Relaxed surfaces of Hf3N2Sn2 (R-3m)

Miller indices refer to the conventional cell with roughly a = 3.2 Å, c = 37.4 Å. A slab's termination, or an adsorbate's site, needn't be the most stable one. Unless it was free, the lattice is the bulk crystal's, which may come from another functional.

A (0001) slab with H added as an adsorbate (HHf12N8Sn8), relaxed in r2SCAN with the first 16 atoms held:
29
Lattice="6.4466 0 0 -3.2233 5.5829 0 0 0 25.0322" pbc="T T F"
Sn 0 0 6.148
Sn 3.223 0 6.148
Sn -1.612 2.791 6.148
Sn 1.612 2.791 6.148
Hf 0 1.861 8.689
Hf 3.223 1.861 8.689
Hf -1.612 4.652 8.689
Hf 1.612 4.652 8.689
N 1.612 0.93 9.984
N 4.835 0.93 9.984
N 0 3.722 9.984
N 3.223 3.722 9.984
Hf 0 0 11.266
Hf 3.223 0 11.266
Hf -1.612 2.791 11.266
Hf 1.612 2.791 11.266
N 3.223 1.861 12.536
N 0 1.859 12.555
N -1.613 4.653 12.555
N 1.613 4.653 12.555
Hf 0 3.722 13.821
Hf 1.625 0.938 13.87
Hf 4.822 0.938 13.87
Hf 3.223 3.707 13.87
Sn 0 0 16.192
Sn -1.61 2.792 16.364
Sn 1.61 2.792 16.364
Sn 0 5.581 16.364
H 0 0 17.895

A (0001) slab with H added as an adsorbate (HHf12N8Sn8), relaxed in r2SCAN with the first 16 atoms held:
29
Lattice="6.4466 0 0 -3.2233 5.5829 0 0 0 25.0322" pbc="T T F"
Sn 0 0 6.148
Sn 3.223 0 6.148
Sn -1.612 2.791 6.148
Sn 1.612 2.791 6.148
Hf 0 1.861 8.689
Hf 3.223 1.861 8.689
Hf -1.612 4.652 8.689
Hf 1.612 4.652 8.689
N 1.612 0.93 9.984
N 4.835 0.93 9.984
N 0 3.722 9.984
N 3.223 3.722 9.984
Hf 0 0 11.266
Hf 3.223 0 11.266
Hf -1.612 2.791 11.266
Hf 1.612 2.791 11.266
N 0 1.856 12.543
N -1.616 4.655 12.543
N 1.616 4.655 12.543
N 3.223 1.861 12.554
Hf 1.618 0.934 13.851
Hf 4.828 0.934 13.851
Hf 0 3.722 13.89
Hf 3.223 3.714 13.851
H 0 3.722 15.768
Sn 0 0 16.314
Sn 3.223 0.089 16.45
Sn 1.689 2.747 16.45
Sn 4.757 2.747 16.45

A (0001) slab with H added as an adsorbate (HHf12N8Sn8), relaxed in r2SCAN with the first 16 atoms held:
29
Lattice="6.4466 0 0 -3.2233 5.5829 0 0 0 25.0322" pbc="T T F"
Sn 0 0 6.148
Sn 3.223 0 6.148
Sn -1.612 2.791 6.148
Sn 1.612 2.791 6.148
Hf 0 1.861 8.689
Hf 3.223 1.861 8.689
Hf -1.612 4.652 8.689
Hf 1.612 4.652 8.689
N 1.612 0.93 9.984
N 4.835 0.93 9.984
N 0 3.722 9.984
N 3.223 3.722 9.984
Hf 0 0 11.266
Hf 3.223 0 11.266
Hf -1.612 2.791 11.266
Hf 1.612 2.791 11.266
N -1.612 4.652 12.483
N 0.012 1.868 12.564
N 3.211 1.868 12.564
N 1.612 4.639 12.564
Hf 1.612 0.897 13.874
Hf 4.835 0.93 13.857
Hf -0.029 3.739 13.874
Hf 3.252 3.739 13.874
H -1.612 4.652 14.847
Sn 1.612 2.791 16.342
Sn 3.286 0.036 16.472
Sn 6.383 0.036 16.472
Sn 4.835 2.718 16.472
